Relaxed surfaces of KSrLa3Te10 (I4mm)

Miller indices refer to the conventional cell with roughly a = 4.5 Å, c = 48.8 Å. A slab's termination, or an adsorbate's site, needn't be the most stable one. Unless it was free, the lattice is the bulk crystal's, which may come from another functional.

A (001) slab (1 K, 3 La, 1 Sr and 10 Te atoms), relaxed in r2SCAN+rVV10 with the first 8 atoms held:
15
Lattice="4.5119 0 0 0 4.5119 0 0 0 37.2879" pbc="T T F"
Te 2.256 0 14.599
Te 0 2.256 14.599
La 0 0 17.158
Te 2.256 2.256 18.031
Te 0 0 20.482
La 2.256 2.256 21.364
Te 2.256 0 23.917
Te 0 2.256 23.917
Sr 0 0 8.155
Te 2.256 2.256 8.376
Te 0 0 11.319
La 2.256 2.256 12.051
K 0 0 26.752
Te 2.256 0 29.506
Te 0 2.256 29.506

A (001) slab (2 K, 6 La, 2 Sr and 20 Te atoms), relaxed in r2SCAN+rVV10 with the first 20 atoms held:
30
Lattice="6.3808 0 0 0 6.3808 0 0 0 40.1242" pbc="T T F"
Sr 3.19 0 13.39
Sr 0 3.19 13.39
Te 0 0 14.242
Te 3.19 3.19 14.242
Te 3.19 0 16.803
Te 0 3.19 16.803
La 0 0 17.441
La 3.19 3.19 17.441
Te 1.595 1.595 20.169
Te 4.786 1.595 20.169
Te 1.595 4.786 20.169
Te 4.786 4.786 20.169
La 3.19 0 22.728
La 0 3.19 22.728
Te 0 0 23.601
Te 3.19 3.19 23.601
Te 3.19 0 26.052
Te 0 3.19 26.052
La 0 0 26.933
La 3.19 3.19 26.933
K 0 0 8.089
Te 1.622 1.622 10.567
Te 4.759 1.622 10.567
Te 1.622 4.759 10.567
Te 4.759 4.759 10.567
Te 1.618 1.572 29.484
Te 4.762 1.572 29.484
Te 1.618 4.809 29.484
Te 4.762 4.809 29.484
K 0 3.19 31.942

A (116) slab (4 K, 12 La, 4 Sr and 40 Te atoms), relaxed in r2SCAN+rVV10 with the first 28 atoms held:
60
Lattice="6.3808 0 0 0 26.2885 0 0 0 26.5138" pbc="T T F"
Te 0 1.385 11.102
La 0 10.451 11.22
Te 1.595 23.658 11.244
Te 4.786 23.658 11.244
Te 3.19 11.264 11.538
K 3.19 20.531 11.735
Te 1.595 7.487 11.774
Te 4.786 7.487 11.774
Te 3.19 3.771 12.034
Te 1.595 17.326 12.195
Te 4.786 17.326 12.195
La 0 4.365 12.266
Te 0 13.546 12.43
La 3.19 14.367 12.751
Sr 0 25.719 13.763
Te 3.19 0.224 14.073
La 3.19 9.289 14.191
Te 1.595 22.496 14.216
Te 4.786 22.496 14.216
Te 0 10.102 14.509
Te 1.595 6.325 14.745
Te 4.786 6.325 14.745
K 0 19.37 14.706
Te 0 2.61 15.006
La 3.19 3.203 15.238
Te 1.595 16.164 15.166
Te 4.786 16.164 15.166
Te 3.19 12.385 15.401
Te 3.19 2.676 7.842
Sr 0 1.93 8.03
Te 0 12.407 8.439
La 3.19 11.63 8.484
Te 1.655 24.765 8.469
Te 4.726 24.765 8.469
Te 1.632 8.742 8.649
Te 4.749 8.742 8.649
K 0 21.6 8.711
Te 0 5.007 9.111
La 3.19 5.515 9.33
Te 1.581 18.336 9.328
Te 4.8 18.336 9.328
Te 3.19 14.671 9.503
La 0 15.38 9.842
Sr 3.19 0.683 10.733
La 0 13.227 15.871
Sr 3.19 24.693 16.753
La 0 8.169 17.098
Te 1.834 21.344 17.203
Te 4.547 21.344 17.203
Te 0 25.303 17.192
Te 3.19 8.862 17.414
Te 1.577 5.146 17.707
Te 4.804 5.146 17.707
K 3.19 17.917 17.918
La 0 2.005 18.007
Te 3.19 1.557 18.159
Te 0 11.078 18.516
La 3.19 11.886 18.47
Te 1.572 14.701 18.485
Te 4.809 14.701 18.485

A (114) slab (4 K, 12 La, 4 Sr and 40 Te atoms), relaxed in r2SCAN+rVV10 with the first 18 atoms held:
60
Lattice="6.3808 0 0 3.1904 25.302 0 0 0 28.3172" pbc="T T F"
La 3.19 6.949 11.929
K 3.19 22.136 12.59
La 6.381 12.065 13.262
Te 4.786 19.007 13.423
Te 7.976 19.007 13.423
Te 3.19 12.91 13.482
Sr 3.19 2.224 13.995
Te 6.381 15.281 14.1
Te 6.381 3.048 14.209
Te 1.595 9.187 14.161
Te 4.786 9.187 14.161
La 3.19 16.134 14.323
Te 4.786 24.379 14.823
Te 7.976 24.379 14.823
Te 3.19 5.527 14.855
La 6.381 6.144 15.016
K 6.381 21.332 15.677
La 3.19 11.26 16.349
Te 6.381 4.591 7.743
Sr 3.19 3.926 8.084
Te 3.19 7.184 8.621
Te 1.532 0.639 8.874
Te 4.849 0.639 8.874
La 6.381 7.493 8.937
K 6.381 22.833 9.451
Te 6.381 13.735 10.281
La 3.19 12.969 10.391
Te 4.815 19.686 10.384
Te 7.947 19.686 10.384
Te 1.573 10.12 10.703
Te 4.808 10.12 10.703
Sr 6.381 3.06 10.878
Te 3.19 16.09 11.054
Te 3.19 3.846 11.221
La 6.381 16.84 11.297
Te 6.381 6.313 11.775
Te 4.792 25.149 11.813
Te 7.97 25.149 11.813
Te 4.777 18.277 16.345
Te 7.985 18.277 16.345
Te 6.381 12.161 16.535
Sr 6.381 1.445 17.037
Te 3.19 14.491 17.098
Te 1.593 8.372 17.161
Te 4.788 8.372 17.161
Te 3.19 2.192 17.503
La 6.381 15.423 17.484
Te 6.381 4.714 17.862
Te 4.551 23.548 17.935
Te 8.21 23.548 17.935
La 3.19 5.284 18.004
K 3.19 20.287 18.985
La 6.381 10.54 19.3
Te 3.19 11.267 19.562
Te 4.81 17.192 19.866
Te 7.951 17.192 19.866
Te 1.608 7.622 20.078
Te 4.772 7.622 20.078
La 3.19 14.404 20.218
Te 6.381 13.595 20.37

A (118) slab (4 K, 12 La, 4 Sr and 40 Te atoms), relaxed in r2SCAN+rVV10 with the first 21 atoms held:
60
Lattice="6.3808 0 0 3.1904 27.6104 0 0 0 27.5581" pbc="T T F"
La 3.19 7.37 12.136
Te 6.381 0.641 12.227
Te 1.595 4.364 12.368
Te 4.786 4.364 12.368
La 3.19 1.207 12.521
Te 6.381 8.144 12.54
Sr 6.381 23.75 13.478
Te 4.786 20.498 13.582
Te 7.976 20.498 13.582
Te 3.19 10.317 13.672
K 6.381 17.337 13.733
Te 4.786 14.1 13.845
Te 7.976 14.1 13.845
Te 3.19 24.506 13.872
La 6.381 11.099 14.08
La 6.381 5.895 14.965
Te 6.381 26.777 15.056
Te 1.595 2.889 15.197
Te 4.786 2.889 15.197
Te 3.19 6.669 15.369
La 3.19 27.342 15.351
Te 3.19 27.533 8.004
Sr 6.381 27.2 8.079
Te 1.545 5.995 9.353
Te 4.835 5.995 9.353
Te 3.19 2.354 9.477
La 6.381 8.874 9.545
Te 3.19 9.636 9.599
La 6.381 2.768 9.776
Sr 3.19 25.343 10.725
K 3.19 18.712 10.815
Te 5.013 21.889 10.755
Te 7.749 21.889 10.755
Te 6.381 11.78 10.887
Te 4.757 15.443 11.013
Te 8.004 15.443 11.013
Te 6.381 25.919 10.957
La 3.19 12.46 11.28
Te 4.811 19.187 16.301
Te 7.951 19.187 16.301
Te 6.381 8.876 16.416
Sr 3.19 22.477 16.393
Te 1.593 12.755 16.523
Te 4.787 12.755 16.523
K 3.19 15.984 16.477
Te 6.381 23.036 16.853
La 3.19 9.689 16.985
La 3.19 4.517 17.739
Te 1.609 1.44 17.986
Te 4.772 1.44 17.986
La 6.381 25.903 17.997
Te 6.381 5.182 18.128
Te 3.19 25.44 18.109
Te 5.029 17.652 19.008
Te 7.733 17.652 19.008
Te 3.19 7.295 19.416
La 6.381 8.114 19.439
K 6.381 14.201 19.456
Te 1.614 10.928 19.685
Te 4.767 10.928 19.685

A (112) slab (4 K, 12 La, 4 Sr and 40 Te atoms), relaxed in r2SCAN+rVV10 with the first 22 atoms held:
60
Lattice="6.3808 0 0 0 24.6912 0 0 0 27.6114" pbc="T T F"
Te 3.19 17.308 11.413
La 0 18.182 11.527
Te 1.595 11.269 12.235
Te 4.786 11.269 12.235
K 3.19 23.509 12.221
Sr 0 4.34 12.941
Te 3.19 5.185 13.051
Te 0 7.725 13.382
Te 1.595 20.508 13.439
Te 4.786 20.508 13.439
La 3.19 8.357 13.464
La 0 13.6 14.147
Te 1.595 1.322 14.156
Te 4.786 1.322 14.156
Te 3.19 14.466 14.26
Te 0 16.896 14.577
La 3.19 17.77 14.691
Te 1.595 10.857 15.398
Te 4.786 10.857 15.398
K 0 23.096 15.385
Sr 3.19 3.928 16.104
Te 0 4.773 16.214
Te 3.19 15.155 7.811
Te 1.825 2.245 8.084
Te 4.556 2.245 8.084
La 0 14.469 8.078
Te 0 17.675 8.166
La 3.19 18.336 8.504
Te 1.553 11.702 8.857
Te 4.828 11.702 8.857
K 0 23.919 8.893
Te 0 5.713 9.742
Te 1.62 20.862 9.794
Te 4.76 20.862 9.794
Sr 3.19 4.902 9.858
Te 3.19 8.215 10.248
La 0 8.827 10.356
La 3.19 13.93 10.921
Te 1.612 1.728 11.145
Te 4.769 1.728 11.145
Te 0 14.894 11.17
Te 3.19 7.245 16.473
Te 1.593 20.153 16.524
Te 4.788 20.153 16.524
La 0 7.998 16.657
La 3.19 13.272 17.219
Te 1.634 0.951 17.362
Te 4.747 0.951 17.362
Te 0 14.06 17.403
Te 3.19 16.483 17.688
La 0 17.32 17.711
Te 1.622 10.443 18.519
Te 4.758 10.443 18.519
K 3.19 22.742 18.734
Sr 0 3.793 19.167
La 3.19 7.421 19.546
Te 1.546 19.676 19.501
Te 4.835 19.676 19.501
Te 3.19 4.307 19.65
Te 0 7.094 19.864

A (110) slab (4 K, 12 La, 4 Sr and 40 Te atoms), relaxed in r2SCAN+rVV10 with the first 30 atoms held:
60
Lattice="6.3808 0 0 -3.1904 24.4842 0 0 0 26.8063" pbc="T T F"
K 3.19 0.054 11.01
Sr 0 5.624 11.01
Te 3.19 6.476 11.01
Te 0 9.038 11.01
La 3.19 9.675 11.01
La 0 14.962 11.01
Te 3.19 15.835 11.01
Te 0 18.286 11.01
La 3.19 19.168 11.01
Te 1.595 2.788 12.606
Te 4.786 2.788 12.606
Te -1.595 12.404 12.606
Te 1.595 12.404 12.606
Te -1.595 21.721 12.606
Te 1.595 21.721 12.606
K 0 0.054 14.201
Sr 3.19 5.624 14.201
Te 0 6.476 14.201
Te 3.19 9.038 14.201
La 0 9.675 14.201
La 3.19 14.962 14.201
Te 0 15.835 14.201
Te 3.19 18.286 14.201
La 0 19.168 14.201
Te 1.595 2.788 15.796
Te 4.786 2.788 15.796
Te -1.595 12.404 15.796
Te 1.595 12.404 15.796
Te -1.595 21.721 15.796
Te 1.595 21.721 15.796
Te 0 6.361 7.503
Te 3.19 9.098 7.715
Te 0 15.719 7.704
Te 3.19 18.243 7.717
K 0 0.032 7.922
Sr 3.19 5.809 7.962
La 0 9.46 7.964
La 3.19 15.05 8.006
La 0 18.932 7.978
Te -1.567 21.596 8.897
Te 1.567 21.596 8.897
Te -1.579 12.405 9.046
Te 1.579 12.405 9.046
Te 1.569 2.821 9.413
Te 4.812 2.821 9.413
Sr 0 5.749 17.321
Te 0 9.062 17.332
La 3.19 9.631 17.312
La 0 15.045 17.278
Te 3.19 15.827 17.346
Te 0 18.257 17.341
La 3.19 19.06 17.263
Te 3.19 6.511 17.576
K 3.19 0.093 17.759
Te 1.367 2.973 18.842
Te 5.014 2.973 18.842
Te -1.608 12.416 18.771
Te 1.608 12.416 18.771
Te -1.639 21.602 18.751
Te 1.639 21.602 18.751
